Relaxed point defects in MoCuCsTe4 (I-4)

Each is one defect in a periodic cell, named by the atoms that it adds and removes. Nearby atoms may have rearranged, and its site needn't be the most stable one. Unless it was free, the lattice is the bulk crystal's, which may come from another functional.

One Cu vacancy (Cs9Cu8Mo9Te36), relaxed in r2SCAN+rVV10:
62
Lattice="9.0524 9.0524 0 -13.5786 4.5262 -2.8755 9.0524 18.1047 11.502" pbc="T T T"
Cu -9.046 9.047 -2.873
Te -6.342 12.662 -1.462
Te -2.71 14.509 -1.471
Te -6.4 3.535 -1.449
Te -8.073 7.173 -1.405
Cs -4.538 9.098 -1.435
Te -0.999 10.917 -1.423
Cu -4.53 4.529 0.01
Mo -9.049 9.05 0.006
Mo -0.001 9.054 -0.01
Cs 0.01 4.494 1.437
Te -1.872 8.072 1.402
Te -7.179 10.041 1.418
Te 1.868 10.048 1.399
Cs -0.043 13.575 1.435
Te -1.869 17.109 1.411
Te 3.553 6.397 1.469
Te 5.523 11.712 1.467
Te -3.604 11.761 1.471
Te -5.458 15.393 1.463
Te 3.534 15.449 1.476
Cu -0.001 9.06 2.863
Mo -4.531 13.58 2.917
Mo 4.529 13.576 2.88
Cu 0.001 18.096 2.876
Cs 4.568 9.048 4.313
Te -1 10.926 4.319
Te 2.662 12.582 4.292
Te -2.639 14.568 4.324
Te 6.403 14.559 4.29
Te 0.995 16.229 4.339
Te 10.047 16.242 4.319
Cs -4.53 18.081 4.298
Cs 4.527 18.132 4.302
Te -0.995 19.961 4.339
Te 2.634 21.645 4.33
Mo 9.05 18.11 5.728
Cu 4.531 13.574 5.755
Mo 0.004 18.099 5.751
Cu 4.522 22.641 5.772
Te 7.184 17.119 7.141
Te 10.92 19.1 7.141
Te 5.521 11.704 7.218
Te 3.548 15.449 7.221
Te 1.868 19.095 7.164
Te -3.546 20.745 7.172
Te 5.512 20.775 7.234
Cs -0.03 22.631 7.196
Cs 9.061 22.632 7.19
Te 3.526 24.507 7.231
Te 7.187 26.161 7.16
Cu 9.051 18.113 8.602
Mo 4.517 22.641 8.643
Mo 13.588 22.627 8.632
Cu 9.053 27.151 8.625
Te 8.06 20.001 10.049
Te 11.719 21.631 10.044
Te 15.457 23.616 10.047
Te 6.387 23.634 10.051
Te 10.043 25.282 10.089
Cs 13.608 27.147 10.075
Mo 9.05 18.11 11.458
